Relaxed structures: Ni2Al3 with Fe on 1 of 8 Ni sites

The cell and atoms relaxed within their starting symmetry. The learned potential PET-MAD chose the sites of any additives.

The crystal (Al12FeNi7), relaxed in r2SCAN:
{"group": "Cm", "cell": {"a": 9.758, "b": 8.032, "c": 8.494, "beta": 125.02}, "sites": [["Al", "2a", 0.0001, 0.5, 0.9998], ["Al", "2a", 0.0089, 0.5, 0.6657], ["Al", "2a", 0.0094, 0, 0.6672], ["Al", "2a", 0.491, 0, 0.3327], ["Al", "2a", 0.4913, 0.5, 0.3336], ["Al", "2a", 0.4968, 0.5, 0.9989], ["Al", "4b", 0.2409, 0.2496, 0.8337], ["Al", "4b", 0.2499, 0.2504, 0.5007], ["Al", "4b", 0.2596, 0.2504, 0.1665], ["Fe", "2a", 0.2415, 0, 0.3331], ["Ni", "2a", 0.2395, 0.5, 0.3332], ["Ni", "2a", 0.2594, 0, 0.6685], ["Ni", "2a", 0.262, 0.5, 0.6677], ["Ni", "4b", 0.0098, 0.2503, 0.1653], ["Ni", "4b", 0.4898, 0.2498, 0.8335]]}
